Relaxed structures from a DFT study of octafluorocyclobutane adsorbed on Si(110), with one H on each top Si atom

They can include metastable forms and reference structures, such as a clean host or a free molecule. Learned potentials proposed many of the starting structures, and made any amorphous part.

A slab (C4F8H24Si60), relaxed in r2SCAN+rVV10 with the first 24 atoms held:
96
Lattice="11.531 0 0 0 10.8715 0 0 0 31" pbc="T T F"
H 0 0.874 5
H 3.844 0.874 5
H 7.687 0.874 5
H 1.922 3.203 5
H 5.766 3.203 5
H 9.609 3.203 5
H 0 6.309 5
H 3.844 6.309 5
H 7.687 6.309 5
H 1.922 8.639 5
H 5.766 8.639 5
H 9.609 8.639 5
Si 0 0 6.214
Si 3.844 0 6.214
Si 7.687 0 6.214
Si 1.922 4.077 6.214
Si 5.766 4.077 6.214
Si 9.609 4.077 6.214
Si 0 5.436 6.214
Si 3.844 5.436 6.214
Si 7.687 5.436 6.214
Si 1.922 9.513 6.214
Si 5.766 9.513 6.214
Si 9.609 9.513 6.214
Si 0 1.359 8.129
Si 3.844 1.36 8.126
Si 7.687 1.359 8.129
Si 1.922 2.719 8.129
Si 5.766 2.719 8.129
Si 9.609 2.718 8.129
Si 0 6.795 8.129
Si 3.844 6.795 8.13
Si 7.688 6.795 8.129
Si 1.922 8.153 8.129
Si 5.766 8.153 8.129
Si 9.609 8.153 8.129
Si 1.922 4.078 10.048
Si 5.765 4.078 10.048
Si 9.609 4.078 10.048
Si 0 5.437 10.049
Si 7.687 5.437 10.049
Si 1.922 9.511 10.048
Si 5.766 9.511 10.048
Si 9.609 9.512 10.048
Si 0 10.87 10.047
Si 3.844 10.87 10.04
Si 7.687 10.87 10.047
Si 3.844 5.438 10.051
Si 0 1.359 11.965
Si 3.844 1.357 11.955
Si 7.688 1.359 11.965
Si 1.923 2.717 11.966
Si 5.765 2.717 11.966
Si 9.609 2.718 11.967
Si 0.001 6.795 11.97
Si 3.844 6.795 11.975
Si 7.686 6.795 11.97
Si 1.922 8.157 11.973
Si 5.766 8.157 11.973
Si 9.609 8.153 11.969
Si 1.922 4.079 13.881
Si 5.766 4.079 13.881
Si 9.609 4.084 13.878
Si 0.002 5.425 13.879
Si 3.844 5.423 13.885
Si 7.686 5.425 13.879
Si 1.92 9.527 13.883
Si 5.767 9.527 13.883
Si 9.609 9.522 13.878
Si 3.844 10.867 13.866
Si 7.69 10.868 13.878
Si 11.528 10.868 13.878
H 3.844 0.904 15.049
H 7.7 0.876 15.087
H 11.519 0.876 15.087
H 1.917 3.201 15.091
H 5.771 3.201 15.091
H 9.609 3.21 15.092
H 0.003 6.297 15.093
H 3.844 6.295 15.1
H 7.685 6.297 15.093
H 1.919 8.651 15.094
H 5.768 8.651 15.094
H 9.609 8.65 15.093
F 2.006 0.599 17.085
F 5.684 0.593 17.085
F 3.842 9.543 17.119
F 3.849 2.522 17.248
C 2.732 0.563 18.207
C 4.958 0.559 18.207
C 3.843 10.32 18.205
C 3.847 1.673 18.277
F 1.927 0.53 19.271
F 5.763 0.523 19.271
F 3.842 9.567 19.308
F 3.848 2.347 19.43

A slab (C4F8H24Si60), relaxed in r2SCAN+rVV10 with the first 24 atoms held:
96
Lattice="11.531 0 0 0 10.8715 0 0 0 31" pbc="T T F"
H 0 0.874 5
H 3.844 0.874 5
H 7.687 0.874 5
H 1.922 3.203 5
H 5.766 3.203 5
H 9.609 3.203 5
H 0 6.309 5
H 3.844 6.309 5
H 7.687 6.309 5
H 1.922 8.639 5
H 5.766 8.639 5
H 9.609 8.639 5
Si 0 0 6.214
Si 3.844 0 6.214
Si 7.687 0 6.214
Si 1.922 4.077 6.214
Si 5.766 4.077 6.214
Si 9.609 4.077 6.214
Si 0 5.436 6.214
Si 3.844 5.436 6.214
Si 7.687 5.436 6.214
Si 1.922 9.513 6.214
Si 5.766 9.513 6.214
Si 9.609 9.513 6.214
Si 0 1.359 8.129
Si 3.843 1.359 8.129
Si 7.687 1.359 8.129
Si 1.921 2.718 8.129
Si 5.765 2.717 8.128
Si 9.609 2.717 8.129
Si 0 6.795 8.129
Si 3.843 6.795 8.129
Si 7.687 6.797 8.125
Si 1.921 8.154 8.129
Si 5.765 8.155 8.129
Si 9.609 8.154 8.129
Si -0.001 0.002 10.049
Si 3.842 0.001 10.048
Si 1.921 4.076 10.049
Si 5.764 4.076 10.046
Si 9.609 4.076 10.049
Si -0.001 5.435 10.048
Si 3.843 5.435 10.048
Si 7.687 5.433 10.037
Si 1.921 9.514 10.049
Si 5.765 9.514 10.048
Si 9.609 9.514 10.048
Si 7.687 0.002 10.05
Si 7.686 6.795 11.95
Si 3.843 1.358 11.97
Si 7.687 1.359 11.973
Si 11.529 1.36 11.971
Si 1.921 2.718 11.97
Si 5.764 2.718 11.967
Si 9.608 2.722 11.974
Si -0.001 6.794 11.967
Si 3.842 6.794 11.967
Si 1.921 8.154 11.968
Si 5.764 8.154 11.966
Si 9.608 8.153 11.966
Si 1.92 4.087 13.88
Si 5.761 4.087 13.877
Si 9.608 4.093 13.886
Si 0.001 5.433 13.881
Si 3.841 5.43 13.881
Si 7.683 5.428 13.855
Si 1.921 9.52 13.879
Si 5.766 9.516 13.882
Si 9.607 9.516 13.88
Si 3.845 10.86 13.88
Si 7.686 10.861 13.883
Si 11.529 10.861 13.88
H 7.67 6.344 15.034
H 3.845 0.862 15.093
H 7.687 0.862 15.097
H 11.527 0.862 15.094
H 1.92 3.214 15.094
H 5.767 3.21 15.087
H 9.601 3.221 15.1
H 0.009 6.312 15.09
H 3.84 6.306 15.092
H 1.92 8.645 15.092
H 5.767 8.639 15.094
H 9.609 8.639 15.091
F 6.045 5.722 17.116
F 9.416 6.147 17.071
F 7.604 4.181 17.215
F 7.878 7.654 17.491
C 7.174 5.347 17.718
C 8.32 6.423 17.778
C 7.123 5.333 19.288
C 8.445 6.18 19.326
F 9.513 5.431 19.63
F 6.074 6.017 19.761
F 7.187 4.132 19.859
F 8.414 7.271 20.088

A slab (C4F8H24Si60), relaxed in r2SCAN+rVV10 with the first 24 atoms held:
96
Lattice="11.531 0 0 0 10.8715 0 0 0 31" pbc="T T F"
H 0 0.874 5
H 3.844 0.874 5
H 7.687 0.874 5
H 1.922 3.203 5
H 5.766 3.203 5
H 9.609 3.203 5
H 0 6.309 5
H 3.844 6.309 5
H 7.687 6.309 5
H 1.922 8.639 5
H 5.766 8.639 5
H 9.609 8.639 5
Si 0 0 6.214
Si 3.844 0 6.214
Si 7.687 0 6.214
Si 1.922 4.077 6.214
Si 5.766 4.077 6.214
Si 9.609 4.077 6.214
Si 0 5.436 6.214
Si 3.844 5.436 6.214
Si 7.687 5.436 6.214
Si 1.922 9.513 6.214
Si 5.766 9.513 6.214
Si 9.609 9.513 6.214
Si 0 1.359 8.129
Si 3.844 1.359 8.129
Si 7.688 1.359 8.129
Si 1.921 2.717 8.128
Si 5.766 2.717 8.126
Si 9.61 2.718 8.129
Si 0 6.795 8.129
Si 3.844 6.796 8.127
Si 7.688 6.795 8.129
Si 1.921 8.154 8.129
Si 5.766 8.154 8.129
Si 9.61 8.154 8.129
Si 0 0 10.049
Si 3.844 0 10.049
Si 7.688 0 10.048
Si 1.922 4.077 10.047
Si 5.766 4.078 10.042
Si 9.61 4.077 10.049
Si 0 5.436 10.049
Si 3.844 5.435 10.043
Si 7.688 5.436 10.048
Si 1.922 9.512 10.049
Si 5.766 9.512 10.048
Si 9.609 9.512 10.049
Si 0 1.359 11.969
Si 3.844 1.361 11.967
Si 7.687 1.361 11.967
Si 1.921 2.719 11.967
Si 5.766 2.721 11.96
Si 9.61 2.719 11.97
Si 0 6.795 11.97
Si 3.845 6.79 11.964
Si 7.687 6.793 11.97
Si 1.924 8.152 11.969
Si 5.765 8.152 11.967
Si 9.609 8.153 11.969
Si 1.921 4.084 13.88
Si 5.767 4.08 13.873
Si 9.609 4.086 13.882
Si 0.001 5.428 13.881
Si 3.844 5.424 13.874
Si 7.686 5.427 13.883
Si 1.925 9.52 13.88
Si 5.765 9.521 13.877
Si 9.608 9.522 13.878
Si 0.002 10.861 13.879
Si 3.845 10.866 13.879
Si 7.687 10.865 13.877
H 0.002 0.863 15.093
H 3.845 0.868 15.093
H 7.686 0.865 15.092
H 1.918 3.205 15.089
H 5.77 3.182 15.066
H 9.609 3.212 15.095
H 0.003 6.301 15.095
H 3.841 6.315 15.072
H 7.682 6.304 15.094
H 1.928 8.647 15.095
H 5.766 8.649 15.09
H 9.606 8.649 15.093
F 3.954 4.008 17.059
F 5.473 6.943 17.186
F 6.562 4.515 17.429
F 2.9 6.384 17.705
C 4.257 4.416 18.3
C 5.752 4.886 18.421
C 5.27 6.381 18.385
C 3.787 5.891 18.567
F 3.86 3.509 19.19
F 5.744 7.167 19.349
F 6.287 4.557 19.603
F 3.356 6.059 19.824

A slab (C4F8H24Si60), relaxed in r2SCAN+rVV10 with the first 24 atoms held:
96
Lattice="11.531 0 0 0 10.8715 0 0 0 31" pbc="T T F"
H 0 0.874 5
H 3.844 0.874 5
H 7.687 0.874 5
H 1.922 3.203 5
H 5.766 3.203 5
H 9.609 3.203 5
H 0 6.309 5
H 3.844 6.309 5
H 7.687 6.309 5
H 1.922 8.639 5
H 5.766 8.639 5
H 9.609 8.639 5
Si 0 0 6.214
Si 3.844 0 6.214
Si 7.687 0 6.214
Si 1.922 4.077 6.214
Si 5.766 4.077 6.214
Si 9.609 4.077 6.214
Si 0 5.436 6.214
Si 3.844 5.436 6.214
Si 7.687 5.436 6.214
Si 1.922 9.513 6.214
Si 5.766 9.513 6.214
Si 9.609 9.513 6.214
Si 0.001 1.361 8.128
Si 3.845 1.36 8.129
Si 7.688 1.36 8.129
Si 1.923 2.718 8.129
Si 5.766 2.719 8.129
Si 9.609 2.718 8.129
Si 0.001 6.795 8.128
Si 3.845 6.795 8.129
Si 7.688 6.795 8.129
Si 1.923 8.154 8.128
Si 5.766 8.154 8.13
Si 9.61 8.153 8.127
Si 0.001 0.001 10.046
Si 3.845 0.002 10.049
Si 7.688 0.002 10.049
Si 1.923 4.077 10.048
Si 5.766 4.077 10.049
Si 9.61 4.077 10.049
Si 0.001 5.436 10.046
Si 3.845 5.436 10.049
Si 7.688 5.436 10.049
Si 1.923 9.514 10.046
Si 5.766 9.514 10.049
Si 9.61 9.515 10.043
Si 0.002 1.357 11.968
Si 3.845 1.36 11.97
Si 7.689 1.36 11.971
Si 1.922 2.719 11.969
Si 5.767 2.72 11.97
Si 9.611 2.719 11.971
Si 0.001 6.797 11.962
Si 3.844 6.797 11.968
Si 7.689 6.797 11.967
Si 1.923 8.156 11.965
Si 5.767 8.155 11.969
Si 9.611 8.156 11.959
Si 1.921 4.089 13.879
Si 5.767 4.09 13.879
Si 9.611 4.09 13.881
Si 0.001 5.434 13.874
Si 3.844 5.43 13.879
Si 7.689 5.432 13.88
Si 1.924 9.519 13.879
Si 5.768 9.521 13.881
Si 9.612 9.519 13.87
Si 0.002 10.863 13.879
Si 3.845 10.863 13.88
Si 7.691 10.861 13.882
H 3.843 0.864 15.095
H 7.695 0.861 15.097
H 11.529 0.877 15.083
H 1.918 3.217 15.094
H 5.767 3.216 15.093
H 9.613 3.22 15.097
H 0.002 6.316 15.08
H 3.842 6.305 15.092
H 7.689 6.308 15.092
H 1.929 8.636 15.085
H 5.767 8.646 15.094
H 9.613 8.627 15.067
F 0.125 9.722 17.127
F 9.73 7.036 17.221
F 0.854 7.185 17.564
F 9.04 9.591 17.678
C 10.096 7.491 18.427
C 11.385 9.288 18.366
C 0.113 7.746 18.519
C 9.849 9.036 18.579
F 0.446 10.07 19.266
F 9.577 6.726 19.385
F 0.602 7.436 19.726
F 9.455 9.361 19.817
